Relaxed structures from a DFT study of CH3CHC(O)CHCHCHCH adsorbed on Ir(111)

They can include metastable forms and reference structures, such as a clean host or a free molecule. Learned potentials proposed many of the starting structures, and made any amorphous part.

A slab (C7H8Ir96O), relaxed in rev-vdW-DF2 with the first 64 atoms held:
112
Lattice="10.9144 0 0 -5.4572 9.4522 0 0 0 27.5" pbc="T T F"
Ir 1.364 0.788 6
Ir 4.093 0.788 6
Ir 6.822 0.788 6
Ir 9.55 0.788 6
Ir 0 3.151 6
Ir 2.729 3.151 6
Ir 5.457 3.151 6
Ir 8.186 3.151 6
Ir -1.364 5.514 6
Ir 1.364 5.514 6
Ir 4.093 5.514 6
Ir 6.822 5.514 6
Ir -2.729 7.877 6
Ir 0 7.877 6
Ir 2.729 7.877 6
Ir 5.457 7.877 6
Ir 0 0 8.228
Ir 2.729 0 8.228
Ir 5.457 0 8.228
Ir 8.186 0 8.228
Ir -1.364 2.363 8.228
Ir 1.364 2.363 8.228
Ir 4.093 2.363 8.228
Ir 6.822 2.363 8.228
Ir -2.729 4.726 8.228
Ir 0 4.726 8.228
Ir 2.729 4.726 8.228
Ir 5.457 4.726 8.228
Ir -4.093 7.089 8.228
Ir -1.364 7.089 8.228
Ir 1.364 7.089 8.228
Ir 4.093 7.089 8.228
Ir 0 1.575 10.456
Ir 2.729 1.575 10.456
Ir 5.457 1.575 10.456
Ir 8.186 1.575 10.456
Ir -1.364 3.938 10.456
Ir 1.364 3.938 10.456
Ir 4.093 3.938 10.456
Ir 6.822 3.938 10.456
Ir -2.729 6.301 10.456
Ir 0 6.301 10.456
Ir 2.729 6.301 10.456
Ir 5.457 6.301 10.456
Ir -4.093 8.665 10.456
Ir -1.364 8.665 10.456
Ir 1.364 8.665 10.456
Ir 4.093 8.665 10.456
Ir 1.364 0.788 12.684
Ir 4.093 0.788 12.684
Ir 6.822 0.788 12.684
Ir 9.55 0.788 12.684
Ir 0 3.151 12.684
Ir 2.729 3.151 12.684
Ir 5.457 3.151 12.684
Ir 8.186 3.151 12.684
Ir -1.364 5.514 12.684
Ir 1.364 5.514 12.684
Ir 4.093 5.514 12.684
Ir 6.822 5.514 12.684
Ir -2.729 7.877 12.684
Ir 0 7.877 12.684
Ir 2.729 7.877 12.684
Ir 5.457 7.877 12.684
Ir 0.009 0.003 14.892
Ir 2.727 0.013 14.901
Ir 8.195 -0.001 14.883
Ir -1.342 2.362 14.932
Ir 1.368 2.369 14.909
Ir 4.085 2.356 14.894
Ir 6.827 2.361 14.9
Ir -2.722 4.726 14.918
Ir -0.001 4.725 14.919
Ir 2.716 4.71 14.9
Ir 5.452 4.712 14.893
Ir -4.072 7.08 14.926
Ir -1.366 7.069 14.94
Ir 1.354 7.074 14.913
Ir 4.096 7.081 14.895
Ir -0.006 9.446 14.888
Ir 8.169 1.548 17.073
Ir 5.452 1.566 17.079
Ir -1.382 3.902 17.102
Ir 4.088 3.926 17.072
Ir 6.784 3.909 17.068
Ir 2.763 6.291 17.068
Ir 5.447 6.276 17.078
Ir 0.044 6.352 17.11
Ir -4.095 8.61 17.058
Ir 4.078 8.639 17.069
Ir -1.348 8.688 17.069
Ir 1.383 8.682 17.064
Ir -0.018 1.526 17.2
Ir 2.759 1.576 17.198
Ir 1.354 3.948 17.157
Ir -2.758 6.291 17.212
C 1.565 1.222 18.781
C 0.558 3.58 19.128
C 0.524 2.089 19.239
C -0.864 4.079 19.169
C -1.116 5.518 19.236
O -0.095 6.335 19.195
H 1.659 0.268 19.326
C -2.479 6.06 19.356
H -1.579 3.464 19.734
H 7.723 5.278 19.658
H 1.268 4.096 19.799
H -1.943 8.115 19.826
H -0.164 1.676 19.994
H -3.66 7.687 20.125
C -2.624 7.323 20.177
H -2.384 7.122 21.237

A slab (C7H8Ir96O), relaxed in rev-vdW-DF2 with the first 64 atoms held:
112
Lattice="10.9144 0 0 -5.4572 9.4522 0 0 0 27.5" pbc="T T F"
Ir 1.364 0.788 6
Ir 4.093 0.788 6
Ir 6.822 0.788 6
Ir 9.55 0.788 6
Ir 0 3.151 6
Ir 2.729 3.151 6
Ir 5.457 3.151 6
Ir 8.186 3.151 6
Ir -1.364 5.514 6
Ir 1.364 5.514 6
Ir 4.093 5.514 6
Ir 6.822 5.514 6
Ir -2.729 7.877 6
Ir 0 7.877 6
Ir 2.729 7.877 6
Ir 5.457 7.877 6
Ir 0 0 8.228
Ir 2.729 0 8.228
Ir 5.457 0 8.228
Ir 8.186 0 8.228
Ir -1.364 2.363 8.228
Ir 1.364 2.363 8.228
Ir 4.093 2.363 8.228
Ir 6.822 2.363 8.228
Ir -2.729 4.726 8.228
Ir 0 4.726 8.228
Ir 2.729 4.726 8.228
Ir 5.457 4.726 8.228
Ir -4.093 7.089 8.228
Ir -1.364 7.089 8.228
Ir 1.364 7.089 8.228
Ir 4.093 7.089 8.228
Ir 0 1.575 10.456
Ir 2.729 1.575 10.456
Ir 5.457 1.575 10.456
Ir 8.186 1.575 10.456
Ir -1.364 3.938 10.456
Ir 1.364 3.938 10.456
Ir 4.093 3.938 10.456
Ir 6.822 3.938 10.456
Ir -2.729 6.301 10.456
Ir 0 6.301 10.456
Ir 2.729 6.301 10.456
Ir 5.457 6.301 10.456
Ir -4.093 8.665 10.456
Ir -1.364 8.665 10.456
Ir 1.364 8.665 10.456
Ir 4.093 8.665 10.456
Ir 1.364 0.788 12.684
Ir 4.093 0.788 12.684
Ir 6.822 0.788 12.684
Ir 9.55 0.788 12.684
Ir 0 3.151 12.684
Ir 2.729 3.151 12.684
Ir 5.457 3.151 12.684
Ir 8.186 3.151 12.684
Ir -1.364 5.514 12.684
Ir 1.364 5.514 12.684
Ir 4.093 5.514 12.684
Ir 6.822 5.514 12.684
Ir -2.729 7.877 12.684
Ir 0 7.877 12.684
Ir 2.729 7.877 12.684
Ir 5.457 7.877 12.684
Ir 1.375 2.347 14.895
Ir 4.107 2.349 14.896
Ir 6.817 2.344 14.898
Ir 9.539 2.347 14.888
Ir -0.001 4.737 14.894
Ir 2.733 4.741 14.928
Ir 5.457 4.718 14.891
Ir 8.184 4.722 14.894
Ir -4.09 7.089 14.882
Ir -1.36 7.113 14.917
Ir 1.382 7.088 14.922
Ir 4.086 7.093 14.923
Ir -2.718 9.447 14.893
Ir 0.015 9.448 14.919
Ir 2.72 9.434 14.924
Ir 5.433 9.433 14.921
Ir -0.006 1.589 17.071
Ir 2.68 1.6 17.071
Ir 8.199 1.606 17.06
Ir -1.359 3.925 17.072
Ir 1.355 3.916 17.073
Ir 4.109 3.942 17.073
Ir 6.825 3.915 17.078
Ir -0.016 6.235 17.059
Ir -2.729 6.278 17.075
Ir 2.751 6.256 17.14
Ir 5.51 6.26 17.059
Ir -4.085 8.648 17.058
Ir 5.465 1.598 17.187
Ir -1.41 8.642 17.182
Ir 1.377 8.663 17.157
Ir 4.17 8.665 17.219
C 4.483 0.782 18.756
O 2.815 6.614 19.22
C 0.47 8.168 19.191
C -0.803 8.889 19.25
H 3.707 1.371 19.285
C 2.962 7.919 19.284
C 1.761 8.774 19.262
H 0.42 7.094 19.425
C 4.265 8.535 19.414
H 7.324 0.356 19.604
H 5.405 6.7 19.659
H 9.678 0.124 19.757
H -4.557 8.201 19.835
C 5.379 7.736 20.038
H -1.538 8.502 19.968
H 5.24 7.686 21.134
